Relaxed structures: P6/mmm TaB2(10-11) on P21212 As2SO6(001)

4 cells of TaB2(10-11) on 1 of As2SO6(001), with [2-1-1-3] along [100]; the film is strained by +2.6% and −1.5% in the plane and +0.0% along its normal. The learned potential PET-MAD placed the film on the substrate, for up to three pairs of terminations. DFT then relaxed up to 6 Å on each side of the interface, with the rest of the substrate held and the rest of the film rigid, and the same atoms of each slab alone.

The interface (16 As, 48 B, 48 O, 8 S and 24 Ta atoms), relaxed in r2SCAN+rVV10:
144
Lattice="4.6138 0 0 0 11.4766 0 0 0 44.8" pbc="T T F"
O 2.846 4.641 7.162
O 1.692 6.801 7.154
As 3.345 2.289 7.948
S 2.292 5.737 7.912
As 1.267 9.22 7.947
O 0.397 2.791 8.213
O 4.209 8.739 8.21
O 3.558 0.543 8.77
O 3.41 6.267 8.822
O 1.085 10.937 8.8
O 1.244 5.235 8.918
O 1.915 8.481 9.436
O 2.7 2.986 9.459
S 0.002 0.009 9.728
As 1.04 3.545 9.724
As 3.581 7.932 9.699
O 0.572 1.081 10.519
O 4.017 10.431 10.514
O 2.887 4.669 11.828
O 1.727 6.805 11.824
S 2.307 5.738 12.605
As 3.384 2.21 12.671
As 1.23 9.267 12.671
O 0.434 2.746 12.95
O 4.18 8.73 12.95
O 1.231 5.212 13.542
O 3.383 6.265 13.542
O 3.538 0.527 13.571
O 1.076 10.95 13.571
O 2.741 2.992 14.163
O 1.873 8.485 14.163
As 1.077 3.529 14.442
As 3.537 7.948 14.442
S 0 0 14.508
O 0.577 1.068 15.288
O 4.036 10.409 15.288
O 2.884 4.671 16.49
O 1.729 6.806 16.49
As 3.384 2.21 17.336
S 2.307 5.738 17.27
As 1.23 9.267 17.336
O 0.434 2.746 17.615
O 4.18 8.73 17.615
O 3.538 0.527 18.235
O 1.231 5.212 18.207
O 3.383 6.265 18.207
O 1.076 10.95 18.235
O 2.741 2.992 18.828
O 1.873 8.485 18.828
As 1.077 3.529 19.107
As 3.537 7.948 19.107
S 0 0 19.173
O 0.574 1.074 19.959
O 4.026 10.409 19.954
O 1.768 6.712 21.138
O 2.92 4.558 21.217
As 3.349 2.203 22.035
S 2.33 5.662 21.954
As 1.144 9.255 22.149
O 4.111 8.7 22.342
O 0.395 2.649 22.397
O 3.441 0.374 22.811
O 1.234 5.145 22.888
O 3.398 6.196 22.893
O 0.954 10.837 23.332
O 1.791 8.29 23.5
O 2.71 2.902 23.565
As 1.084 3.515 23.853
As 3.472 7.853 23.86
S 4.308 11.38 23.948
O 3.597 10.319 24.667
O 0.058 1.056 24.768
B 4.597 6.241 26.634
B 2.29 0.503 26.744
B 3.435 3.374 26.659
B 1.151 9.098 26.674
B 3.433 5.028 26.911
Ta 4.6 1.334 27.03
B 2.285 2.157 26.982
B 4.602 7.891 27.016
Ta 3.464 9.969 27.025
Ta 1.13 4.219 27.059
Ta 2.289 7.077 27.074
B 1.152 10.751 27.061
B 1.218 2.523 28.697
B 2.372 5.397 28.706
B 3.542 8.278 28.685
B 0.075 11.139 28.697
Ta 2.389 0.475 29.078
Ta 3.529 3.34 29.052
Ta 0.068 6.216 29.055
Ta 1.239 9.09 29.055
B 0.095 1.292 29.384
B 1.24 4.159 29.368
B 2.399 7.033 29.367
B 3.56 9.901 29.379
B 3.629 1.687 30.773
B 0.163 4.553 30.766
B 1.319 7.423 30.764
B 2.476 10.289 30.772
Ta 1.336 2.492 31.129
Ta 2.486 5.362 31.122
Ta 3.637 8.226 31.12
Ta 0.176 11.097 31.12
B 2.515 0.444 31.464
B 3.668 3.313 31.464
B 0.208 6.182 31.464
B 1.361 9.052 31.464
B 1.452 0.822 32.846
B 2.605 3.691 32.846
B 3.759 6.56 32.846
B 0.298 9.429 32.846
Ta 3.783 1.627 33.192
Ta 0.322 4.496 33.192
Ta 1.476 7.365 33.192
Ta 2.629 10.234 33.192
B 1.499 2.44 33.538
B 2.652 5.309 33.538
B 3.806 8.178 33.538
B 0.345 11.047 33.538
B 0.404 2.818 34.922
B 1.558 5.687 34.922
B 2.711 8.556 34.922
B 3.864 11.425 34.922
Ta 1.583 0.759 35.247
Ta 2.736 3.628 35.247
Ta 3.889 6.497 35.247
Ta 0.429 9.366 35.247
B 3.884 1.58 35.604
B 0.423 4.449 35.604
B 1.577 7.318 35.604
B 2.73 10.187 35.604
Ta 0.527 2.76 37.235
Ta 1.681 5.629 37.235
Ta 2.834 8.498 37.235
Ta 3.988 11.367 37.235
B 2.835 1.95 37.34
B 3.989 4.82 37.34
B 0.528 7.689 37.34
B 1.682 10.558 37.34
B 1.65 0.741 37.639
B 2.804 3.611 37.639
B 3.957 6.48 37.639
B 0.497 9.349 37.639

The slab of P21212 As2SO6(001) alone (16 As, 48 O and 8 S atoms), relaxed in r2SCAN+rVV10:
72
Lattice="4.6138 0 0 0 11.4766 0 0 0 30.72" pbc="T T F"
O 2.846 4.641 6.63
O 1.692 6.801 6.622
As 3.345 2.289 7.416
S 2.292 5.737 7.379
As 1.267 9.22 7.415
O 0.397 2.791 7.681
O 4.209 8.739 7.678
O 3.558 0.543 8.238
O 3.41 6.267 8.29
O 1.085 10.937 8.268
O 1.244 5.235 8.386
O 2.7 2.986 8.927
O 1.915 8.481 8.904
S 0.002 0.009 9.196
As 1.04 3.545 9.192
As 3.581 7.932 9.167
O 0.572 1.081 9.987
O 4.017 10.431 9.982
O 2.887 4.669 11.296
O 1.727 6.805 11.292
As 3.384 2.21 12.139
S 2.307 5.738 12.073
As 1.23 9.267 12.139
O 0.434 2.746 12.418
O 4.18 8.73 12.418
O 3.538 0.527 13.039
O 1.231 5.212 13.011
O 3.383 6.265 13.011
O 1.076 10.95 13.039
O 2.741 2.992 13.631
O 1.873 8.485 13.631
As 1.077 3.529 13.91
As 3.537 7.948 13.91
S 0 0 13.976
O 0.577 1.068 14.756
O 4.036 10.409 14.756
O 2.884 4.671 15.958
O 1.729 6.806 15.958
S 2.307 5.738 16.738
As 3.384 2.21 16.804
As 1.23 9.267 16.804
O 0.434 2.746 17.083
O 4.18 8.73 17.083
O 3.538 0.527 17.703
O 1.231 5.212 17.675
O 3.383 6.265 17.675
O 1.076 10.95 17.703
O 2.741 2.992 18.296
O 1.873 8.485 18.296
S 0 0 18.641
As 1.077 3.529 18.575
As 3.537 7.948 18.575
O 0.58 1.072 19.421
O 4.035 10.403 19.419
O 2.883 4.677 20.707
O 1.703 6.795 20.707
As 3.361 2.203 21.498
S 2.301 5.741 21.496
As 1.246 9.283 21.511
O 0.405 2.765 21.774
O 4.198 8.728 21.777
O 3.547 0.518 22.329
O 3.384 6.284 22.427
O 1.085 10.955 22.368
O 1.24 5.202 22.454
O 2.721 2.95 23.015
O 1.891 8.51 23.014
S 4.607 0.002 23.311
As 1.061 3.465 23.275
As 3.554 8.008 23.274
O 0.56 1.085 24.07
O 4.014 10.406 24.066

The strained slab of P6/mmm TaB2(10-11) alone (48 B and 24 Ta atoms), relaxed in r2SCAN+rVV10:
72
Lattice="4.6138 0 0 0 11.4766 0 0 0 24" pbc="T T F"
B 2.276 0.422 6.495
B 3.43 3.292 6.495
B 4.583 6.161 6.495
B 1.123 9.03 6.495
B 2.266 2.08 6.785
B 3.419 4.95 6.785
B 4.573 7.819 6.785
B 1.113 10.688 6.785
Ta 4.581 1.27 6.923
Ta 1.121 4.139 6.923
Ta 2.274 7.008 6.923
Ta 3.427 9.877 6.923
B 1.213 2.45 8.552
B 2.367 5.319 8.552
B 3.52 8.188 8.552
B 0.06 11.057 8.552
Ta 2.363 0.399 8.909
Ta 3.517 3.268 8.909
Ta 0.056 6.137 8.909
Ta 1.21 9.006 8.909
B 0.075 1.215 9.224
B 1.228 4.085 9.224
B 2.382 6.954 9.224
B 3.535 9.823 9.224
B 3.604 1.606 10.614
B 0.144 4.475 10.614
B 1.298 7.345 10.615
B 2.451 10.214 10.615
Ta 1.309 2.41 10.97
Ta 2.463 5.279 10.97
Ta 3.616 8.149 10.97
Ta 0.156 11.018 10.97
B 2.492 0.365 11.311
B 3.646 3.234 11.311
B 0.185 6.103 11.311
B 1.339 8.972 11.311
B 1.429 0.742 12.693
B 2.583 3.612 12.693
B 3.736 6.481 12.693
B 0.276 9.35 12.693
Ta 3.76 1.548 13.039
Ta 0.3 4.417 13.039
Ta 1.453 7.286 13.039
Ta 2.607 10.155 13.039
B 1.476 2.361 13.385
B 2.63 5.23 13.385
B 3.783 8.099 13.385
B 0.323 10.968 13.385
B 0.382 2.738 14.769
B 1.535 5.607 14.769
B 2.689 8.476 14.769
B 3.842 11.346 14.769
Ta 1.56 0.679 15.094
Ta 2.714 3.548 15.094
Ta 3.867 6.418 15.094
Ta 0.407 9.287 15.094
B 3.861 1.5 15.451
B 0.401 4.37 15.451
B 1.554 7.239 15.451
B 2.708 10.108 15.451
Ta 0.505 2.681 17.082
Ta 1.658 5.55 17.082
Ta 2.812 8.419 17.082
Ta 3.965 11.288 17.082
B 2.813 1.871 17.187
B 3.966 4.74 17.187
B 0.506 7.609 17.187
B 1.659 10.479 17.187
B 1.628 0.662 17.486
B 2.782 3.531 17.486
B 3.935 6.4 17.486
B 0.475 9.27 17.486
